Relaxed point defects in Li6ZnSi3Te2Se8 (C2)

Each is one defect in a periodic cell, named by the atoms that it adds and removes. Nearby atoms may have rearranged, and its site needn't be the most stable one. Unless it was free, the lattice is the bulk crystal's, which may come from another functional.

Te in place of one Li atom (Li17Se24Si9Te7Zn3, charge +3), relaxed in r2SCAN+rVV10:
60
Lattice="6.411 -8.7539 -0.0354 6.411 8.7539 -0.0354 -0.1829 0 12.5733" pbc="T T T"
Si 6.459 8.496 0.04
Si 6.475 -3.105 0.146
Se 8.318 -4.246 0.532
Se 8.155 1.649 0.499
Se 1.899 -1.362 0.572
Li 10.173 3.287 1.207
Li 3.68 0.227 1.367
Li 10.118 -2.878 1.631
Te 5.751 -7.379 1.859
Te 6.029 4.227 1.931
Te 5.825 -1.491 1.967
Li 7.822 -5.636 2.525
Li 7.885 0.166 2.577
Li 8.003 6.135 2.6
Se 3.346 -4.195 3.322
Se 3.285 1.681 3.324
Se 9.693 -1.234 3.392
Si 5.149 -3.03 3.932
Si 11.53 -0.069 3.876
Si 5.13 2.77 3.899
Se 6.976 -4.287 4.43
Se 6.942 1.494 4.426
Se 6.945 7.425 4.404
Li 8.929 2.932 4.983
Li 8.947 -2.885 5.094
Li 2.531 0.076 5.091
Se 4.53 4.336 5.447
Se 4.47 -1.523 5.506
Se 10.922 1.464 5.459
Zn 6.368 -5.874 6.212
Zn 6.3 -0.078 6.2
Zn 6.328 5.827 6.168
Se 8.156 4.338 6.949
Se 8.163 -1.457 7.046
Se 1.742 1.424 7.088
Li 10.21 -0.009 7.327
Li 3.692 3.015 7.435
Li 3.711 -2.871 7.468
Se 5.669 1.533 8.026
Se 5.722 7.327 8.05
Se 5.733 -4.264 8.056
Si 7.565 -3.039 8.536
Si 7.358 2.923 8.511
Si 1.094 -0.121 8.632
Se 9.316 1.817 9
Se 9.338 -4.159 9.227
Se 2.922 -1.271 9.199
Li 4.563 0.41 9.89
Li 4.79 6.046 9.915
Li 4.864 -5.549 9.961
Te 6.673 -7.47 10.611
Te 6.631 -1.535 10.604
Te 6.828 4.353 10.563
Te 9.02 0.125 11.131
Li 2.562 -2.621 11.222
Li 2.346 3.108 11.182
Se 4.48 -4.12 11.899
Se 4.248 1.596 11.982
Se 10.96 -1.728 12.187
Si 6.034 2.796 12.415

Te in place of one Li atom (Li17Se24Si9Te7Zn3, charge -1), relaxed in r2SCAN+rVV10:
60
Lattice="6.411 -8.7539 -0.0354 6.411 8.7539 -0.0354 -0.1829 0 12.5733" pbc="T T T"
Si 6.441 2.699 0.038
Si 6.385 -3.155 0.102
Se 1.977 -1.517 0.316
Se 8.308 1.608 0.611
Se 8.155 -4.401 0.659
Li 10.092 -2.865 1.073
Li 3.65 0.159 1.285
Te 6.01 -7.613 1.518
Li 10.214 3.049 1.584
Te 5.824 4.3 1.936
Te 5.845 -1.489 1.994
Li 7.896 6.069 2.387
Li 7.96 0.246 2.652
Li 7.653 -5.629 2.787
Se 9.674 -1.519 3.097
Se 3.237 1.664 3.26
Si 11.554 -0.356 3.387
Se 3.248 -4.028 3.453
Si 5.05 2.805 3.901
Si 5.097 -2.911 4.008
Se 11.067 1.672 4.191
Se 6.884 7.237 4.318
Se 6.862 1.556 4.5
Se 6.821 -4.22 4.694
Li 2.411 0.025 4.958
Li 8.862 -2.757 5.167
Li 8.736 3.122 5.174
Se 4.371 4.29 5.511
Se 4.467 -1.383 5.581
Zn 6.157 5.818 6.249
Zn 6.36 -0.02 6.404
Zn 6.051 -5.804 6.599
Te 10.269 1.502 6.681
Se 1.586 1.425 6.888
Se 7.977 4.442 7.137
Se 8.21 -1.406 7.25
Li 3.658 -2.897 7.411
Li 3.573 2.898 7.472
Se 5.66 7.408 8.017
Se 5.654 1.584 8.162
Se 5.627 -4.132 8.354
Si 1.092 -0.133 8.498
Si 7.413 2.913 8.736
Si 7.496 -2.933 8.764
Se 2.985 -1.191 9.07
Se 9.249 -4.252 9.23
Se 9.245 1.764 9.358
Li 4.732 5.98 9.776
Li 4.814 0.191 10.032
Li 4.79 -5.623 10.153
Te 6.873 -7.421 10.453
Te 6.754 4.372 10.71
Te 6.867 -1.502 10.819
Li 2.682 -2.808 10.982
Li 9.031 0.196 11.329
Li 2.53 3.107 11.32
Se 10.848 -1.482 11.776
Se 4.424 1.559 12.029
Se 4.355 -4.298 12.174
Si 6.363 8.342 12.226

Te in place of one Li atom (Li17Se24Si9Te7Zn3, charge -3), loosely relaxed in r2SCAN+rVV10:
60
Lattice="6.411 -8.7539 -0.0354 6.411 8.7539 -0.0354 -0.1829 0 12.5733" pbc="T T T"
Si 6.485 8.437 0.005
Se 8.047 1.756 0.4
Se 8.242 -4.083 0.496
Se 2.216 -1.008 0.639
Li 9.902 -2.022 0.789
Li 10.266 2.838 1.011
Li 3.899 0.515 1.446
Te 5.843 -1.482 1.905
Te 6.102 -7.296 2.089
Te 5.659 4.329 2.137
Li 7.84 6.101 2.301
Li 7.887 0.387 2.437
Li 8.056 -5.458 2.563
Se 3.301 -4.249 3.109
Se 9.72 -1.136 3.221
Se 3.251 1.66 3.527
Si 5.062 -3.062 3.79
Si 11.576 -0.013 3.834
Si 5.113 2.786 4.045
Se 6.885 -4.286 4.433
Se 6.861 7.299 4.408
Se 6.896 1.417 4.5
Li 8.956 -2.858 4.921
Li 8.917 2.939 4.9
Li 2.448 -0.094 5.061
Se 4.386 -1.661 5.479
Se 10.887 1.413 5.506
Se 4.432 4.324 5.66
Zn 6.191 -0.155 6.25
Zn 6.3 -5.86 6.293
Zn 6.264 5.847 6.32
Se 8.083 4.305 6.848
Se 8.051 -1.577 6.937
Se 1.756 1.398 6.954
Li 10.078 -0.061 7.371
Li 3.673 -3.04 7.518
Li 3.628 2.98 7.624
Se 5.568 1.433 8.005
Se 5.712 -4.398 8.206
Se 5.734 7.435 8.166
Si 7.428 2.736 8.445
Si 7.453 -2.98 8.656
Si 1.163 -0.02 8.67
Se 9.19 1.548 8.974
Se 9.407 -3.943 9.202
Se 2.943 -1.297 9.165
Li 4.676 0.274 10.057
Li 4.66 -6.06 10.22
Li 10.792 -2.022 10.211
Te 6.741 4.284 10.332
Te 7.115 -7.278 10.567
Te 6.816 -1.412 10.594
Li 2.575 3.37 11.197
Li 2.342 -2.615 11.312
Te 10.345 0.258 11.775
Se 4.338 -4.186 11.893
Se 4.265 1.78 12.005
Se 5.587 6.247 12.396
Si 6.162 -3.041 12.458
Si 6.082 2.98 12.531

Te in place of one Li atom (Li17Se24Si9Te7Zn3, charge +2, atomic moments summing to 0.6 μB), relaxed in r2SCAN+rVV10:
60
Lattice="6.411 -8.7539 -0.0354 6.411 8.7539 -0.0354 -0.1829 0 12.5733" pbc="T T T"
Si 6.433 -3.135 0.021
Si 6.528 8.482 0.039
Se 8.256 -4.31 0.502
Se 1.962 -1.372 0.583
Se 8.166 1.77 0.628
Li 10.176 3.274 1.314
Li 3.729 0.247 1.351
Li 9.996 -2.829 1.506
Te 5.778 -7.407 1.876
Te 5.827 -1.526 1.911
Te 5.86 4.297 1.911
Li 7.821 -5.633 2.527
Li 7.852 0.158 2.559
Li 7.923 6.064 2.56
Se 3.266 1.661 3.323
Se 3.308 -4.176 3.376
Se 9.676 -1.249 3.362
Si 5.135 -3.012 3.909
Si 11.519 -0.097 3.867
Si 5.093 2.794 3.886
Se 6.945 -4.296 4.42
Se 6.912 1.52 4.401
Se 6.923 7.382 4.399
Li 8.917 2.914 5.01
Li 8.91 -2.886 5.086
Li 2.515 0.038 5.073
Se 4.487 -1.502 5.494
Se 10.918 1.436 5.453
Se 4.479 4.32 5.471
Zn 6.345 -5.865 6.236
Zn 6.318 -0.056 6.206
Zn 6.278 5.819 6.185
Se 8.113 4.349 6.94
Se 8.154 -1.469 7.033
Se 1.723 1.395 7.062
Li 3.699 -2.881 7.444
Li 10.162 0.001 7.361
Li 3.68 2.957 7.445
Se 5.682 1.522 8.049
Se 5.724 -4.261 8.051
Se 5.702 7.341 8.06
Si 7.38 2.914 8.528
Si 7.536 -3.006 8.595
Si 1.101 -0.135 8.632
Se 9.387 1.886 8.954
Se 9.327 -4.19 9.169
Se 2.926 -1.285 9.197
Li 4.722 0.24 9.929
Li 4.728 6.042 9.903
Li 4.874 -5.511 9.966
Te 6.734 -7.464 10.609
Te 6.768 -1.53 10.615
Te 6.804 4.357 10.562
Li 2.58 -2.682 11.213
Li 2.43 3.119 11.166
Te 9.392 0.504 11.314
Se 4.299 1.567 11.944
Se 4.408 -4.232 11.965
Se 10.975 -1.661 12.136
Si 6.044 2.811 12.445

Te in place of one Li atom (Li17Se24Si9Te7Zn3, charge -2, atomic moments summing to 0.6 μB), loosely relaxed in r2SCAN+rVV10:
60
Lattice="6.411 -8.7539 -0.0354 6.411 8.7539 -0.0354 -0.1829 0 12.5733" pbc="T T T"
Si 6.436 8.515 -0.014
Se 8.156 1.752 0.397
Se 8.215 -4.17 0.491
Se 2.126 -1.025 0.623
Li 9.792 -2.189 0.965
Li 10.158 3.065 1.232
Li 3.877 0.448 1.414
Te 5.85 -1.505 1.886
Te 5.956 -7.297 2.007
Te 5.702 4.343 2.067
Li 7.91 0.361 2.42
Li 7.861 6.14 2.369
Li 7.987 -5.529 2.548
Se 3.275 -4.163 3.236
Se 9.696 -1.167 3.285
Se 3.278 1.668 3.469
Si 5.095 -3.013 3.838
Si 11.552 -0.035 3.839
Si 5.145 2.79 3.99
Se 6.899 -4.289 4.422
Se 6.885 7.341 4.402
Se 6.937 1.445 4.459
Li 8.948 -2.875 4.98
Li 8.924 2.947 4.96
Li 2.48 -0.043 5.062
Se 4.451 -1.573 5.498
Se 10.895 1.421 5.494
Se 4.47 4.327 5.593
Zn 6.319 -5.872 6.265
Zn 6.281 -0.099 6.262
Zn 6.293 5.831 6.28
Se 8.119 4.329 6.894
Se 8.107 -1.557 6.99
Se 1.76 1.406 6.994
Li 10.092 0.011 7.428
Li 3.673 -2.952 7.488
Li 3.681 2.97 7.549
Se 5.649 1.482 8.027
Se 5.693 -4.348 8.117
Se 5.729 7.421 8.108
Si 7.487 2.793 8.515
Si 7.459 -2.996 8.657
Si 1.138 -0.044 8.668
Se 9.253 1.615 9.086
Se 9.352 -4.066 9.196
Se 2.936 -1.271 9.186
Li 4.742 -5.783 10.003
Li 10.815 -2.209 10.023
Li 4.704 0.279 10.005
Te 6.747 4.352 10.389
Te 6.975 -7.306 10.585
Te 6.76 -1.465 10.585
Li 2.579 3.255 11.225
Li 2.431 -2.612 11.31
Te 10.126 -0.098 11.729
Se 4.325 -4.252 11.939
Se 4.349 1.707 11.994
Se 5.417 6.372 12.361
Si 6.156 -3.09 12.465
Si 6.152 2.934 12.513

Te in place of one Zn atom (Li18Se24Si9Te7Zn2, charge +1, atomic moments summing to 0.6 μB), loosely relaxed in r2SCAN+rVV10:
60
Lattice="6.411 -8.7539 -0.0354 6.411 8.7539 -0.0354 -0.1829 0 12.5733" pbc="T T T"
Si 6.414 -3.086 -0.034
Si 6.409 2.706 -0.035
Si 6.407 8.522 -0.034
Se 8.201 -4.28 0.547
Se 1.83 -1.343 0.598
Se 8.256 1.603 0.563
Li 10.078 -2.768 1.128
Li 3.552 0.364 1.248
Li 10.07 3.213 1.276
Te 5.705 -1.4 1.794
Te 5.751 -7.413 1.875
Te 5.758 4.302 1.874
Li 7.84 0.181 2.519
Li 7.772 6.016 2.502
Li 7.752 -5.602 2.559
Se 9.628 -1.434 3.169
Se 3.232 -4.107 3.316
Se 3.205 1.7 3.332
Si 11.474 -0.298 3.664
Si 4.966 -2.796 3.793
Si 5.064 2.827 3.859
Se 6.808 -4.031 4.278
Se 6.874 1.536 4.379
Se 6.877 7.297 4.404
Li 2.431 0.031 4.996
Li 8.861 2.97 4.964
Li 8.943 -2.875 5.083
Se 10.726 1.169 5.265
Se 4.43 -1.395 5.507
Se 4.459 4.292 5.516
Te 6.322 -5.99 6.26
Zn 6.32 0.026 6.251
Zn 6.317 5.719 6.252
Se 8.213 -1.395 6.991
Se 8.18 4.296 6.982
Se 1.917 1.164 7.242
Li 3.689 -2.865 7.416
Li 10.213 0.031 7.504
Li 3.783 2.965 7.534
Se 5.771 1.536 8.126
Se 5.763 7.296 8.106
Se 5.822 -4.02 8.222
Si 7.579 2.831 8.64
Si 7.674 -2.795 8.703
Si 1.167 -0.299 8.845
Se 9.401 -4.112 9.178
Se 9.438 1.704 9.166
Se 3.013 -1.433 9.341
Li 4.891 -5.598 9.938
Li 4.801 0.183 9.983
Li 4.861 6.009 10.002
Te 6.886 -7.412 10.633
Te 6.881 4.3 10.631
Te 6.933 -1.403 10.706
Li 9.082 0.367 11.244
Li 2.565 3.22 11.228
Li 2.57 -2.78 11.379
Se 10.8 -1.338 11.899
Se 4.378 1.609 11.932
Se 4.451 -4.293 11.962

Te in place of one Si atom (Li18Se24Si8Te7Zn3, charge +2), loosely relaxed in r2SCAN+rVV10:
60
Lattice="6.411 -8.7539 -0.0354 6.411 8.7539 -0.0354 -0.1829 0 12.5733" pbc="T T T"
Se 7.955 -4.847 0.381
Se 1.996 -1.255 0.539
Se 8.342 1.669 0.517
Li 9.859 -2.953 0.758
Li 10.243 3.128 1.313
Li 3.625 0.469 1.39
Te 5.756 4.38 1.836
Te 6.272 -7.046 1.873
Te 6.093 -1.816 1.981
Li 7.845 6.055 2.39
Li 7.811 0.53 2.541
Se 8.532 -1.844 2.732
Li 8.604 -4.652 2.816
Se 3.221 -4.177 3.311
Se 3.234 1.873 3.372
Te 11.483 -0.205 3.706
Si 5.125 2.928 3.887
Si 5.058 -3.165 4.035
Se 6.752 -4.571 4.514
Se 6.848 1.573 4.495
Se 7.152 7.3 4.454
Li 2.614 0.135 5.033
Li 8.872 2.961 5.028
Li 8.601 -2.938 5.107
Se 4.455 4.522 5.406
Se 4.477 -1.54 5.511
Se 10.766 1.323 5.632
Zn 6.266 -0.034 6.343
Zn 6.364 5.778 6.284
Zn 6.23 -5.979 6.459
Se 1.74 1.405 7.012
Se 8.164 4.306 7.003
Se 8.097 -1.516 7.056
Li 3.706 3.035 7.381
Li 3.723 -2.929 7.508
Li 10.111 -0.146 7.586
Se 5.663 1.572 8.106
Se 5.788 7.318 8.1
Se 5.723 -4.318 8.205
Si 1.174 -0.123 8.615
Si 7.498 2.829 8.615
Si 7.567 -3.062 8.667
Se 9.34 1.662 9.119
Se 9.461 -4.13 9.171
Se 3.032 -1.222 9.156
Li 4.918 0.15 10.005
Li 4.707 -5.636 10.063
Li 4.791 6.206 10.104
Te 6.875 -7.342 10.485
Te 6.808 4.346 10.585
Te 6.971 -1.625 10.719
Li 2.726 2.928 11.007
Li 2.452 -2.57 11.121
Li 9.065 0.33 11.219
Se 4.18 -4.163 11.988
Se 4.528 1.481 12.026
Se 10.903 -1.135 12.135
Si 6.178 -3.353 12.419
Si 6.288 2.757 12.526
Si 0.01 -0.049 12.565

Te in place of one Si atom (Li18Se24Si8Te7Zn3, charge +1, atomic moments summing to 0.6 μB), loosely relaxed in r2SCAN+rVV10:
60
Lattice="6.411 -8.7539 -0.0354 6.411 8.7539 -0.0354 -0.1829 0 12.5733" pbc="T T T"
Si 6.426 2.72 -0.025
Se 7.95 -4.62 0.532
Se 1.917 -1.254 0.482
Se 8.265 1.612 0.598
Li 9.998 -2.733 0.973
Li 10.184 3.137 1.27
Li 3.682 0.297 1.357
Te 6.26 -6.978 1.714
Te 5.754 -1.602 1.893
Te 5.766 4.328 1.877
Li 7.905 5.99 2.329
Li 7.733 0.186 2.503
Li 8.88 -4.57 2.929
Se 9.301 -1.632 3.164
Se 3.25 -4.217 3.337
Se 3.237 1.807 3.298
Te 11.465 -0.198 3.697
Si 5.074 -3.053 3.895
Si 5.135 2.812 3.894
Se 6.824 -4.426 4.4
Se 6.894 1.484 4.439
Se 7.103 7.126 4.416
Li 2.54 0.05 4.941
Li 8.846 2.944 5.023
Li 8.747 -2.957 5.255
Se 4.46 -1.528 5.486
Se 4.478 4.326 5.495
Se 10.751 1.397 5.665
Zn 6.265 -5.899 6.304
Zn 6.255 -0.051 6.302
Zn 6.346 5.704 6.304
Se 1.724 1.387 6.913
Se 8.162 4.257 7.039
Se 8.095 -1.487 7.103
Li 3.71 -2.927 7.451
Li 3.676 2.931 7.48
Li 10.107 -0.072 7.596
Se 5.723 -4.303 8.121
Se 5.678 1.523 8.118
Se 5.766 7.329 8.06
Si 1.159 -0.103 8.558
Si 7.531 -3.039 8.685
Si 7.491 2.795 8.66
Se 2.994 -1.236 9.117
Se 9.41 -4.142 9.187
Se 9.315 1.637 9.217
Li 4.745 -5.639 9.975
Li 4.836 0.161 10.016
Li 4.791 6.163 10.04
Te 6.899 -7.303 10.433
Te 6.795 4.321 10.616
Te 6.893 -1.592 10.721
Li 2.47 -2.604 11.117
Li 2.632 3.087 11.169
Li 8.962 0.311 11.271
Se 4.205 -4.227 11.911
Se 10.882 -1.123 11.996
Se 4.435 1.534 12.006
Si 6.074 -3.211 12.529
Si -0.032 -0.016 12.489

Li in place of one Se atom (Li19Se23Si9Te6Zn3, charge +1), loosely relaxed in r2SCAN+rVV10:
60
Lattice="6.411 -8.7539 -0.0354 6.411 8.7539 -0.0354 -0.1829 0 12.5733" pbc="T T T"
Si 6.411 -3.05 0.024
Si 6.57 2.246 0.162
Se 8.251 -4.176 0.575
Se 1.617 -1.368 0.575
Li 10.172 -2.682 1.319
Li 3.493 0.226 1.313
Li 10.259 3.427 1.43
Te 5.765 -7.285 1.918
Te 5.753 -1.432 1.913
Te 5.889 4.166 1.889
Li 7.794 0.416 2.366
Li 7.866 -5.564 2.573
Li 7.705 6.108 2.627
Se 9.618 -1.119 3.252
Se 3.235 -4.01 3.427
Se 3.248 1.665 3.389
Si 5.112 -2.899 3.947
Si 11.47 -0.022 3.864
Si 5.087 2.832 3.905
Se 6.916 -4.204 4.44
Se 6.914 1.546 4.43
Se 6.816 7.422 4.531
Li 8.942 -2.793 5.011
Li 2.48 0.049 5.131
Li 8.828 3.054 5.072
Se 10.882 1.573 5.401
Se 4.445 4.34 5.526
Se 4.499 -1.44 5.592
Zn 6.346 -5.796 6.249
Zn 6.327 0.031 6.295
Zn 6.247 5.78 6.359
Se 8.171 -1.452 7.083
Se 1.699 1.45 7.1
Se 8.119 4.318 7.145
Li 10.217 0.201 7.291
Li 3.69 -2.865 7.518
Li 3.692 3.02 7.561
Se 5.729 -4.268 8.126
Se 5.697 1.55 8.14
Se 5.63 7.386 8.22
Si 7.497 -2.968 8.677
Si 1.05 -0.037 8.72
Si 7.511 2.784 8.738
Se 2.844 -1.252 9.233
Se 9.401 -4.001 9.276
Se 9.343 1.557 9.3
Li 9.562 -1.118 9.512
Li 4.744 -5.596 10.001
Li 4.647 0.256 9.994
Li 5.104 5.914 10.293
Te 6.753 -1.435 10.641
Te 6.817 -7.275 10.65
Te 6.99 4.078 10.863
Li 2.521 -2.621 11.288
Li 2.614 3.221 11.316
Li 8.681 0.641 11.631
Se 10.59 -1.15 11.943
Se 4.387 -4.182 11.993
Se 4.332 1.533 12.041
Si 12.523 -0.099 12.499

Li in place of one Se atom (Li19Se23Si9Te6Zn3, charge +3), loosely relaxed in r2SCAN+rVV10:
60
Lattice="6.411 -8.7539 -0.0354 6.411 8.7539 -0.0354 -0.1829 0 12.5733" pbc="T T T"
Se 8.234 -4.257 0.523
Se 1.745 -1.457 0.503
Li 9.971 -2.59 1.239
Li 3.468 0.172 1.41
Li 4.389 -5.195 1.736
Te 5.716 -1.489 1.828
Te 5.891 -7.44 1.917
Te 5.75 4.353 2.006
Li 7.878 -5.551 2.563
Li 7.844 6.199 2.611
Li 7.767 0.124 2.661
Se 9.676 -1.25 3.307
Se 3.194 1.643 3.393
Se 3.205 -4.029 3.469
Si 5.075 -2.889 3.938
Si 11.502 -0.106 3.876
Si 4.988 2.791 3.985
Se 6.889 -4.195 4.376
Se 6.893 1.622 4.42
Se 6.847 7.343 4.536
Li 8.889 -2.825 5.084
Li 8.854 3.046 5.113
Li 2.442 0.03 5.155
Se 10.896 1.543 5.329
Se 4.497 -1.394 5.544
Se 4.388 4.31 5.566
Zn 6.35 -5.821 6.168
Zn 6.329 0.035 6.257
Zn 6.202 5.764 6.351
Se 8.167 -1.393 7.083
Se 1.682 1.448 7.08
Li 10.227 0.202 7.24
Se 8.083 4.347 7.15
Li 3.692 -2.835 7.455
Li 3.633 3.002 7.588
Se 5.734 -4.233 7.996
Se 5.667 1.553 8.111
Se 5.597 7.388 8.164
Si 7.469 -2.941 8.631
Si 7.489 2.749 8.644
Si 1.02 -0.063 8.657
Se 9.375 -3.982 9.228
Se 2.835 -1.245 9.185
Se 9.372 1.632 9.217
Li 9.417 -0.967 9.592
Li 4.789 -5.479 9.825
Li 4.685 0.208 9.908
Li 5.046 5.963 10.164
Te 6.754 -7.335 10.613
Te 6.733 -1.478 10.642
Te 7.042 4.133 10.83
Li 2.368 3.241 11.136
Li 2.764 -2.56 11.26
Li 10.125 1.347 11.655
Se 10.657 -1.188 11.923
Se 4.373 -4.352 11.994
Se 4.171 1.523 11.987
Si 6.215 -3.137 12.532
Si 5.551 3.095 12.477
Si 6.214 8.536 12.508

Li in place of one Se atom (Li19Se23Si9Te6Zn3, charge -1), loosely relaxed in r2SCAN+rVV10:
60
Lattice="6.411 -8.7539 -0.0354 6.411 8.7539 -0.0354 -0.1829 0 12.5733" pbc="T T T"
Si 6.365 -3.093 0.004
Si 6.348 2.781 -0.018
Se 8.195 -4.231 0.574
Se 1.796 -1.321 0.558
Se 8.085 1.617 0.808
Li 9.893 -2.476 1.15
Li 3.639 0.267 1.283
Li 10.027 3.164 1.299
Te 5.563 4.495 1.663
Te 5.775 -7.345 1.864
Te 5.755 -1.528 1.947
Li 7.757 5.94 2.448
Li 7.81 -5.629 2.545
Li 7.552 0.487 3.068
Se 9.638 -1.158 3.265
Se 3.263 1.708 3.256
Se 3.214 -4.235 3.4
Si 5.246 2.797 3.647
Si 11.529 -0.108 3.818
Si 5.049 -3.03 3.924
Se 6.942 7.354 4.343
Se 6.881 -4.322 4.417
Li 8.893 -2.841 5.035
Li 2.625 -0.016 4.953
Li 9.005 2.676 4.984
Se 4.462 4.351 5.408
Se 4.648 -1.461 5.482
Se 10.998 1.337 5.518
Zn 6.994 0.095 5.643
Li 6.334 2.673 5.919
Zn 6.264 5.821 6.171
Zn 6.396 -5.896 6.268
Se 8.137 4.214 6.905
Se 1.817 1.344 6.998
Se 8.233 -1.641 7.148
Li 3.801 -2.908 7.351
Li 10.104 -0.009 7.516
Li 3.745 2.984 7.477
Se 5.795 1.539 8.036
Se 5.767 -4.37 8.122
Se 5.765 7.337 8.07
Si 1.169 -0.132 8.626
Si 7.612 -3.127 8.711
Si 7.533 2.825 8.677
Se 2.966 -1.345 9.17
Se 9.379 -4.352 9.33
Se 9.344 1.658 9.275
Li 4.816 0.176 9.854
Li 4.805 -5.633 10.016
Li 4.776 6.003 9.953
Te 6.883 -7.37 10.571
Te 6.844 -1.563 10.634
Te 6.891 4.34 10.631
Li 2.575 -2.638 11.262
Li 8.842 0.37 11.388
Li 2.562 3.074 11.403
Se 10.748 -1.239 11.829
Se 4.442 1.504 11.907
Se 4.351 -4.253 12.009
Si 6.199 8.578 12.497

Li in place of one Se atom (Li19Se23Si9Te6Zn3, charge +2, atomic moments summing to 0.5 μB), loosely relaxed in r2SCAN+rVV10:
60
Lattice="6.411 -8.7539 -0.0354 6.411 8.7539 -0.0354 -0.1829 0 12.5733" pbc="T T T"
Si 6.416 -3.044 0.023
Si 6.182 2.577 0.06
Se 1.613 -1.43 0.538
Se 8.246 -4.181 0.576
Li 10.11 -2.642 1.283
Li 3.439 0.18 1.348
Li 4.097 -5.278 1.561
Te 5.834 -7.345 1.935
Te 5.733 -1.424 1.904
Te 5.823 4.234 1.965
Li 7.889 -5.553 2.584
Li 7.796 0.221 2.636
Li 7.765 6.134 2.627
Se 9.691 -1.2 3.293
Se 3.242 -4.013 3.443
Se 3.24 1.646 3.396
Si 11.516 -0.055 3.887
Si 5.109 -2.889 3.959
Si 5.051 2.81 3.96
Se 6.916 -4.194 4.431
Se 6.919 1.593 4.475
Se 6.855 7.384 4.55
Li 8.938 -2.821 5.05
Li 8.868 3.063 5.093
Li 2.48 0.043 5.155
Se 10.913 1.57 5.382
Se 4.506 -1.425 5.593
Se 4.426 4.322 5.562
Zn 6.366 -5.79 6.246
Zn 6.324 0.033 6.301
Zn 6.241 5.767 6.359
Se 8.172 -1.433 7.074
Se 1.702 1.449 7.105
Li 10.24 0.186 7.247
Se 8.115 4.326 7.155
Li 3.713 -2.87 7.5
Li 3.669 3.01 7.588
Se 5.743 -4.26 8.127
Se 5.682 1.547 8.145
Se 5.633 7.374 8.211
Si 7.501 -2.948 8.661
Si 1.049 -0.048 8.71
Si 7.514 2.752 8.688
Se 2.847 -1.264 9.21
Se 9.364 1.561 9.244
Se 9.409 -3.974 9.261
Li 9.599 -1.134 9.448
Li 4.746 -5.583 9.987
Li 4.65 0.229 9.967
Li 5.111 5.93 10.281
Te 6.792 -7.293 10.634
Te 6.76 -1.428 10.648
Te 7.031 4.084 10.838
Li 2.463 3.282 11.238
Li 2.617 -2.579 11.286
Li 8.75 0.605 11.503
Se 10.594 -1.159 11.924
Se 4.404 -4.195 12
Se 4.151 1.537 11.993
Si 12.536 -0.127 12.485

Li in place of one Te atom (Li19Se24Si9Te5Zn3, charge +1), relaxed in r2SCAN+rVV10:
60
Lattice="6.411 -8.7539 -0.0354 6.411 8.7539 -0.0354 -0.1829 0 12.5733" pbc="T T T"
Si 6.285 8.439 0.446
Se 8.074 -4.479 0.513
Se 8.261 1.577 0.463
Se 1.792 -1.48 0.738
Li 9.167 3.898 0.902
Li 9.951 -2.862 1.066
Li 3.606 0.194 1.321
Te 5.837 -1.485 1.859
Te 5.776 4.234 1.878
Li 7.978 0.191 2.485
Li 7.868 5.878 2.674
Li 8.677 -5.008 2.807
Li 5.363 -5.861 3.017
Se 9.81 -1.395 3.087
Se 3.426 -4.252 3.308
Si 11.761 -0.294 3.31
Se 3.294 1.588 3.392
Si 5.159 -2.911 3.861
Si 5.154 2.738 3.888
Se 6.937 -4.276 4.402
Se 6.974 1.469 4.41
Se 7.022 7.303 4.39
Se 11.125 1.351 4.941
Li 9.001 -2.812 5.033
Li 8.976 2.89 5.053
Li 2.498 0.034 5.205
Se 4.495 -1.529 5.531
Se 4.497 4.284 5.463
Zn 6.359 -5.945 6.241
Zn 6.335 -0.048 6.278
Zn 6.281 5.821 6.264
Se 8.162 -1.521 7.001
Se 8.126 4.341 6.961
Li 10.183 0.107 7.151
Se 1.707 1.398 7.208
Li 3.714 -2.938 7.521
Li 3.721 2.942 7.497
Se 5.742 -4.356 8.07
Se 5.73 1.523 8.087
Se 5.646 7.407 8.073
Si 7.549 -3.053 8.607
Si 7.543 2.825 8.577
Si 1.037 -0.118 8.815
Se 9.394 1.651 9.017
Se 9.386 -4.173 9.193
Se 2.889 -1.298 9.234
Li 4.768 0.16 9.95
Li 4.848 -5.717 9.985
Li 4.78 6.114 10.01
Te 6.844 -1.572 10.603
Te 6.812 4.272 10.6
Te 6.774 -7.489 10.895
Li 9.007 0.272 11.097
Li 2.501 3.068 11.165
Li 2.518 -2.636 11.255
Se 4.349 -4.282 11.935
Se 10.744 -1.325 12.04
Se 4.337 1.507 11.964
Si 6.178 -3.154 12.528
Si 6.179 2.635 12.498

Li in place of one Te atom (Li19Se24Si9Te5Zn3, charge +3), loosely relaxed in r2SCAN+rVV10:
60
Lattice="6.411 -8.7539 -0.0354 6.411 8.7539 -0.0354 -0.1829 0 12.5733" pbc="T T T"
Si 6.517 -3.183 -0.006
Si 6.522 2.68 -0.022
Se 8.374 -4.319 0.481
Se 2.026 -1.492 0.478
Se 8.471 1.72 0.596
Li 8.8 4.45 0.704
Li 10.198 -2.79 1.302
Li 3.845 0.204 1.307
Li 4.293 -5.865 1.761
Te 5.906 -1.58 1.894
Te 5.848 4.252 1.906
Li 7.85 0.288 2.519
Li 8.13 -5.447 2.588
Li 7.671 6.184 2.621
Se 3.193 -4.128 3.244
Se 9.694 -1.256 3.287
Se 3.308 1.589 3.285
Si 5.076 -3.02 3.844
Si 5.119 2.75 3.9
Se 6.747 -4.493 4.348
Si 11.328 -0.368 4.401
Se 6.897 1.462 4.447
Se 6.872 7.391 4.589
Li 8.757 -3.041 4.991
Li 8.786 2.988 4.973
Li 2.594 0.017 5.054
Se 4.491 -1.579 5.497
Se 10.819 1.448 5.521
Se 4.453 4.298 5.454
Zn 6.33 -0.112 6.293
Zn 6.348 -5.906 6.353
Zn 6.277 5.636 6.406
Se 8.154 -1.609 6.983
Se 1.79 1.392 6.957
Se 8.186 4.286 7.025
Li 3.808 -3.008 7.431
Li 10.068 -0.07 7.541
Li 3.759 2.923 7.466
Se 5.758 1.514 8.083
Se 5.78 -4.388 8.183
Se 5.757 7.335 8.15
Si 1.221 -0.153 8.527
Si 7.569 2.769 8.617
Si 7.592 -3.074 8.654
Se 3.059 -1.283 9.061
Se 9.457 -4.189 9.17
Se 9.396 1.63 9.19
Li 4.859 0.174 9.925
Li 4.841 -5.738 10.053
Li 4.771 6.093 10.11
Te 7.051 -7.394 10.514
Te 6.855 -1.594 10.629
Te 6.896 4.297 10.621
Li 2.899 -2.839 10.971
Li 8.907 0.292 11.198
Li 2.824 3.125 11.23
Se 4.578 1.463 11.987
Si 6.561 8.224 12.018
Se 4.538 -4.502 12.168
Se 10.904 -1.115 12.161
